Relaxed structures: Fd-3m MgCu2(110) on Pm-3m ThTe(110)

2 cells of MgCu2(110) on 3 of ThTe(110), with [001] along [1-11]; the film is strained by −3.9% and −3.9% in the plane and +3.5% along its normal. The learned potential PET-MAD placed the film on the substrate, for up to three pairs of terminations. DFT then relaxed up to 6 Å on each side of the interface, with the rest of the substrate held and the rest of the film rigid, and the same atoms of each slab alone.

The interface (40 Cu, 20 Mg, 15 Te and 15 Th atoms), relaxed in r2SCAN+rVV10:
90
Lattice="3.852 5.4475 0 -7.704 5.4475 0 0 0 38.4" pbc="T T F"
Te -1.936 2.73 7.138
Te 1.916 2.73 7.138
Te -1.936 8.178 7.138
Th -3.866 5.456 7.476
Th -0.014 5.456 7.476
Th 3.838 5.456 7.476
Th -3.857 2.727 9.954
Th -0.005 2.727 9.954
Te -5.784 5.449 10.012
Te -1.932 5.449 10.012
Te 1.92 5.449 10.012
Th -3.857 8.175 9.954
Th 0 0 12.691
Te -1.926 2.724 12.691
Te 1.926 2.724 12.691
Th -3.852 5.447 12.691
Th 0 5.448 12.691
Te -1.926 8.171 12.691
Th -3.834 2.729 15.428
Th -0.016 2.714 15.427
Te -5.777 5.447 15.366
Te -1.918 5.44 15.404
Te 1.919 5.453 15.403
Th -3.85 8.17 15.381
Te 1.911 2.792 17.948
Te -1.907 8.104 17.949
Te -1.923 2.725 18.117
Th 0.003 5.449 18.249
Th -3.923 5.518 18.189
Th -3.774 10.826 18.189
Cu -2.061 4.541 20.138
Cu 2.072 6.356 20.138
Cu -5.824 7.026 20.175
Cu -1.866 9.32 20.174
Cu 1.948 4.079 21.061
Cu -1.935 6.819 21.054
Cu 0.006 5.449 21.208
Cu -3.845 8.173 21.255
Mg -3.474 2.671 21.367
Mg -0.366 2.779 21.366
Mg -7.279 5.409 21.559
Mg -4.262 5.489 21.559
Cu -1.877 4.811 22.584
Cu 1.891 6.088 22.585
Cu -5.746 7.574 22.599
Cu -1.943 8.771 22.599
Cu -1.918 2.726 23.843
Cu 0.004 1.359 23.88
Cu -3.841 4.091 23.88
Mg 0.481 4.082 23.897
Cu -5.771 5.449 23.887
Mg -3.362 6.811 23.944
Mg -0.466 6.816 23.898
Mg -4.327 9.534 23.944
Cu -1.911 4.763 25.135
Cu 1.927 6.135 25.134
Cu -5.776 7.501 25.138
Cu -1.913 8.845 25.137
Mg -3.373 2.712 26.422
Mg -0.465 2.738 26.421
Cu 1.933 4.087 26.422
Mg -7.225 5.436 26.422
Cu 0.008 5.45 26.422
Mg -4.317 5.462 26.421
Cu -1.919 6.811 26.422
Cu -3.844 8.174 26.422
Cu -1.92 4.769 27.679
Cu 1.934 6.131 27.679
Cu -5.772 7.493 27.679
Cu -1.918 8.855 27.679
Cu 0.007 1.363 28.918
Cu -1.919 2.726 28.917
Cu -3.845 4.087 28.918
Mg 0.487 4.085 28.884
Cu -5.771 5.45 28.917
Mg -3.365 6.808 28.884
Mg -0.475 6.809 28.881
Mg -4.327 9.533 28.881
Cu -1.951 4.723 30.258
Cu 1.961 6.174 30.253
Cu -5.803 7.447 30.258
Cu -1.891 8.898 30.253
Mg -3.414 2.659 31.35
Mg -7.266 5.382 31.35
Mg -0.432 2.788 31.35
Cu 1.93 4.088 31.36
Cu 0.006 5.45 31.358
Mg -4.284 5.512 31.35
Cu -1.922 6.812 31.36
Cu -3.846 8.174 31.358

The strained slab of Fd-3m MgCu2(110) alone (40 Cu and 20 Mg atoms), relaxed in r2SCAN+rVV10:
60
Lattice="3.852 5.4475 0 -7.704 5.4475 0 0 0 25.6" pbc="T T F"
Cu -2.009 4.634 7.197
Cu 2.032 6.262 7.197
Cu -5.861 7.357 7.197
Cu -1.82 8.987 7.197
Mg -3.401 2.666 8.314
Mg -0.429 2.783 8.313
Cu 1.937 4.086 8.315
Mg -7.253 5.389 8.315
Cu 0.011 5.448 8.315
Mg -4.281 5.507 8.315
Cu -1.915 6.81 8.315
Cu -3.841 8.172 8.316
Cu -1.906 4.778 9.599
Cu 1.929 6.117 9.599
Cu -5.759 7.502 9.599
Cu -1.922 8.841 9.599
Cu 0.012 1.362 10.868
Cu -1.914 2.724 10.868
Cu -3.84 4.086 10.868
Mg 0.481 4.07 10.878
Cu -5.766 5.448 10.868
Mg -3.37 6.794 10.878
Mg -0.458 6.827 10.877
Mg -4.31 9.55 10.878
Cu -1.912 4.769 12.129
Cu 1.937 6.126 12.129
Cu -5.765 7.492 12.129
Cu -1.915 8.85 12.129
Mg -3.368 2.71 13.403
Mg -0.461 2.737 13.403
Cu 1.937 4.085 13.403
Mg -7.22 5.434 13.403
Cu 0.012 5.448 13.403
Mg -4.313 5.46 13.403
Cu -1.914 6.809 13.403
Cu -3.839 8.172 13.403
Cu -1.915 4.768 14.661
Cu 1.938 6.13 14.661
Cu -5.767 7.491 14.661
Cu -1.914 8.853 14.661
Cu 0.011 1.362 15.9
Cu -1.915 2.725 15.898
Cu -3.841 4.086 15.9
Mg 0.492 4.083 15.865
Cu -5.767 5.449 15.898
Mg -3.36 6.807 15.865
Mg -0.47 6.808 15.863
Mg -4.322 9.531 15.863
Cu -1.946 4.722 17.239
Cu 1.966 6.172 17.235
Cu -5.798 7.446 17.239
Cu -1.886 8.896 17.235
Mg -3.41 2.657 18.331
Mg -0.428 2.787 18.332
Cu 1.935 4.087 18.341
Mg -7.262 5.381 18.331
Cu 0.01 5.448 18.34
Mg -4.28 5.51 18.332
Cu -1.917 6.81 18.341
Cu -3.842 8.172 18.34

The interface (40 Cu, 20 Mg, 15 Te and 15 Th atoms), relaxed in r2SCAN+rVV10:
90
Lattice="3.852 5.4475 0 -7.704 5.4475 0 0 0 38.4" pbc="T T F"
Te -1.936 2.73 6.919
Te 1.916 2.73 6.919
Te -1.936 8.178 6.919
Th -3.866 5.456 7.257
Th -0.014 5.456 7.257
Th 3.838 5.456 7.257
Th -3.857 2.727 9.736
Th -0.005 2.727 9.736
Th -3.857 8.175 9.736
Te -5.784 5.449 9.793
Te -1.932 5.449 9.793
Te 1.92 5.449 9.793
Th 0 0 12.472
Te -1.926 2.724 12.472
Te 1.926 2.724 12.472
Th -3.852 5.447 12.472
Th 0 5.448 12.472
Te -1.926 8.171 12.472
Th -3.85 2.723 15.202
Th 0.015 2.725 15.183
Te -5.777 5.448 15.17
Te -1.925 5.447 15.166
Te 1.927 5.445 15.17
Th -3.864 8.166 15.183
Te -1.877 2.755 17.794
Te -1.971 8.141 17.794
Te -5.776 8.172 17.823
Th -7.701 5.448 17.939
Th -3.845 5.313 17.96
Th -0.002 5.582 17.96
Cu -5.792 4.154 20.151
Cu 1.95 6.741 20.152
Cu -3.847 2.724 20.283
Mg -1.49 4.051 20.513
Mg 1.547 4.13 20.548
Mg -5.39 6.766 20.549
Mg -2.352 6.843 20.513
Cu -7.699 5.447 20.674
Cu -3.87 4.771 21.518
Cu 0.028 6.124 21.519
Cu -0.071 2.094 21.668
Cu -3.771 8.801 21.667
Mg -2.406 2.73 22.919
Cu 0.02 4.122 22.929
Cu -1.921 5.447 22.916
Cu -3.861 6.773 22.929
Cu -5.773 8.171 22.905
Mg -1.435 8.164 22.919
Mg -6.252 5.447 23.014
Mg 2.411 5.448 23.014
Cu -3.85 4.732 24.147
Cu 0.009 6.162 24.147
Cu 0.008 2.066 24.206
Cu -3.849 8.829 24.206
Cu -1.92 1.362 25.469
Cu -3.847 2.723 25.469
Cu -5.772 4.086 25.469
Mg -1.449 4.072 25.469
Mg 1.459 4.098 25.469
Cu -7.699 5.447 25.469
Mg -5.301 6.796 25.469
Mg -2.393 6.822 25.469
Cu 0.009 2.05 26.715
Cu -3.843 4.773 26.715
Cu -0.001 6.124 26.715
Cu -3.853 8.848 26.715
Mg -2.396 2.733 27.949
Mg -6.248 5.456 27.949
Cu 0.004 4.087 27.975
Cu -1.922 5.448 27.977
Mg 2.405 5.436 27.951
Cu -3.848 6.811 27.975
Cu -5.774 8.172 27.977
Mg -1.447 8.16 27.951
Cu -0.014 2.021 29.219
Cu -3.866 4.745 29.219
Cu 0.02 6.153 29.221
Cu -3.832 8.877 29.221
Cu -1.922 1.361 30.537
Cu -3.847 2.725 30.535
Mg -1.482 4.032 30.468
Cu -5.774 4.085 30.537
Mg 1.484 4.14 30.466
Cu -7.699 5.449 30.535
Mg -5.334 6.755 30.468
Mg -2.368 6.864 30.466
Cu 0.12 2.215 31.61
Cu -3.732 4.939 31.61
Cu -0.119 5.962 31.61
Cu -3.971 8.685 31.61

The strained slab of Fd-3m MgCu2(110) alone (40 Cu and 20 Mg atoms), relaxed in r2SCAN+rVV10:
60
Lattice="3.852 5.4475 0 -7.704 5.4475 0 0 0 25.6" pbc="T T F"
Cu -1.918 1.361 7.226
Cu -3.844 2.723 7.226
Mg -1.486 4.015 7.18
Cu -5.77 4.085 7.225
Mg 1.502 4.154 7.18
Cu -7.696 5.446 7.227
Mg -5.338 6.738 7.18
Mg -2.35 6.878 7.179
Cu 0.045 2.093 8.311
Cu -3.807 4.817 8.311
Cu -0.029 6.076 8.311
Cu -3.88 8.799 8.311
Mg -2.393 2.731 9.682
Cu 0.008 4.085 9.685
Cu -1.918 5.446 9.685
Mg 2.41 5.438 9.683
Mg -6.245 5.455 9.682
Cu -3.844 6.808 9.685
Cu -5.769 8.17 9.685
Mg -1.442 8.162 9.682
Cu -0.001 2.027 10.903
Cu -3.854 4.751 10.904
Cu 0.019 6.141 10.904
Cu -3.833 8.865 10.904
Cu -1.917 1.361 12.204
Cu -3.844 2.722 12.204
Cu -5.769 4.085 12.204
Mg -1.446 4.071 12.204
Mg 1.462 4.097 12.204
Cu -7.696 5.446 12.204
Mg -5.298 6.794 12.204
Mg -2.39 6.821 12.204
Cu 0.002 6.123 13.45
Cu -3.849 8.847 13.45
Cu 0.013 2.048 13.45
Cu -3.839 4.772 13.45
Mg -2.393 2.731 14.683
Cu 0.008 4.086 14.71
Cu -1.918 5.447 14.711
Mg 2.408 5.435 14.685
Mg -6.245 5.455 14.683
Cu -3.844 6.81 14.71
Cu -5.77 8.171 14.711
Mg -1.444 8.159 14.685
Cu -0.011 2.02 15.954
Cu -3.863 4.744 15.954
Cu 0.024 6.152 15.956
Cu -3.828 8.875 15.956
Mg -1.479 4.03 17.203
Mg 1.488 4.139 17.2
Mg -5.331 6.754 17.203
Mg -2.364 6.863 17.2
Cu -1.919 1.359 17.271
Cu -3.844 2.724 17.27
Cu -5.771 4.083 17.271
Cu -7.696 5.447 17.27
Cu 0.124 2.213 18.344
Cu -3.728 4.937 18.344
Cu -0.115 5.96 18.345
Cu -3.967 8.684 18.345

The interface (40 Cu, 20 Mg, 15 Te and 15 Th atoms), relaxed in r2SCAN+rVV10:
90
Lattice="3.852 5.4475 0 -7.704 5.4475 0 0 0 38.4" pbc="T T F"
Te -1.936 2.73 6.691
Te 1.916 2.73 6.691
Te -1.936 8.178 6.691
Th -3.866 5.456 7.03
Th -0.014 5.456 7.03
Th 3.838 5.456 7.03
Th -3.857 2.727 9.508
Th -0.005 2.727 9.508
Th -3.857 8.175 9.508
Te -5.784 5.449 9.565
Te -1.932 5.449 9.565
Te 1.92 5.449 9.565
Th 0 0 12.244
Te -1.926 2.724 12.244
Te 1.926 2.724 12.244
Th -3.852 5.447 12.244
Th 0 5.448 12.244
Te -1.926 8.171 12.244
Te -5.774 5.425 14.93
Te 1.936 5.426 14.946
Th -0.028 2.705 14.963
Te -1.942 5.438 14.953
Th -3.842 8.157 14.96
Th 0.012 8.15 14.977
Te -5.77 8.055 17.49
Te -1.937 2.685 17.624
Te -1.939 8.235 17.584
Th 0 0.003 17.717
Th 0.006 5.365 17.679
Th -3.88 5.405 17.778
Cu 1.872 4.114 19.54
Cu -1.87 6.584 19.533
Cu -6.001 7.036 20.221
Cu -2.074 4.39 20.493
Cu -0.162 3.043 20.59
Cu -4.018 5.787 20.614
Mg -4.395 3.126 20.699
Mg -3.596 8.477 20.65
Mg 0.311 5.754 20.905
Mg 3.185 5.874 20.883
Cu -5.957 5.157 21.802
Cu 1.755 3.602 21.92
Cu -2.107 6.441 21.929
Cu -2.057 2.45 21.962
Cu -2.082 8.531 23.126
Mg -3.551 4.416 23.212
Cu 1.754 5.763 23.219
Mg -4.48 7.143 23.205
Cu -0.165 7.143 23.213
Cu -4.015 9.865 23.171
Mg 0.31 1.68 23.257
Mg -0.654 4.407 23.264
Cu 1.764 3.709 24.445
Cu -5.941 5.101 24.426
Cu -2.107 6.472 24.444
Cu -2.105 2.367 24.484
Cu -0.171 3.052 25.736
Cu -2.098 4.413 25.736
Cu -4.023 5.776 25.736
Mg 0.3 5.762 25.736
Mg 3.208 5.788 25.736
Cu -5.95 7.137 25.736
Mg -3.552 8.485 25.736
Mg -0.644 8.512 25.736
Cu -2.098 2.373 26.992
Cu 1.76 3.742 26.977
Cu -5.95 5.096 26.992
Cu -2.092 6.466 26.977
Mg 0.295 1.668 28.227
Mg -3.557 4.392 28.227
Mg -0.651 4.416 28.208
Cu 1.756 5.783 28.238
Mg -4.503 7.14 28.208
Cu -0.167 7.142 28.241
Cu -2.096 8.507 28.238
Cu -4.019 9.866 28.241
Cu 1.744 3.724 29.463
Cu -2.108 6.448 29.463
Cu -2.114 2.349 29.555
Cu -5.966 5.072 29.555
Cu -0.182 3.05 30.729
Cu -2.099 4.405 30.726
Mg 0.286 5.747 30.743
Cu -4.035 5.773 30.729
Cu -5.95 7.129 30.726
Mg -3.565 8.47 30.743
Mg 3.25 5.851 30.768
Mg -0.602 8.575 30.768
Cu 1.838 3.855 31.837
Cu -2.014 6.578 31.837

The strained slab of Fd-3m MgCu2(110) alone (40 Cu and 20 Mg atoms), relaxed in r2SCAN+rVV10:
60
Lattice="3.852 5.4475 0 -7.704 5.4475 0 0 0 25.6" pbc="T T F"
Cu 1.822 3.801 6.652
Cu -2.03 6.525 6.652
Mg 3.267 5.845 7.657
Mg -0.585 8.569 7.657
Cu -0.188 3.024 7.796
Cu -2.094 4.37 7.796
Cu -4.04 5.747 7.796
Mg 0.297 5.73 7.761
Cu -5.946 7.094 7.796
Mg -3.555 8.454 7.761
Cu -2.131 2.297 8.921
Cu -5.983 5.021 8.921
Cu 1.759 3.712 9.008
Cu -2.093 6.436 9.008
Mg 0.292 1.637 10.268
Mg -3.56 4.361 10.268
Mg -0.649 4.392 10.285
Cu 1.757 5.749 10.284
Mg -4.501 7.116 10.285
Cu -0.172 7.113 10.284
Cu -2.095 8.473 10.284
Cu -4.024 9.836 10.284
Cu -2.087 2.357 11.505
Cu 1.75 3.698 11.526
Cu -5.939 5.081 11.505
Cu -2.102 6.422 11.526
Cu -0.171 3.025 12.802
Cu -2.098 4.386 12.802
Cu -4.023 5.748 12.802
Mg 0.3 5.734 12.802
Mg 3.208 5.761 12.802
Cu -5.95 7.109 12.802
Mg -3.552 8.458 12.802
Mg -0.644 8.484 12.802
Cu 1.76 3.714 14.044
Cu -2.092 6.438 14.044
Cu -2.098 2.345 14.058
Cu -5.95 5.069 14.058
Mg 0.295 1.641 15.293
Mg -3.557 4.365 15.293
Mg -0.651 4.389 15.274
Cu 1.756 5.755 15.304
Mg -4.503 7.112 15.274
Cu -0.167 7.114 15.307
Cu -2.096 8.479 15.304
Cu -4.019 9.838 15.307
Cu 1.744 3.697 16.529
Cu -2.108 6.42 16.529
Cu -2.114 2.321 16.621
Cu -5.966 5.045 16.621
Cu -0.182 3.022 17.795
Cu -2.098 4.378 17.792
Cu -4.034 5.746 17.795
Mg 0.286 5.719 17.81
Mg 3.25 5.824 17.834
Cu -5.95 7.101 17.792
Mg -3.565 8.443 17.81
Mg -0.602 8.547 17.834
Cu 1.838 3.827 18.903
Cu -2.014 6.551 18.903
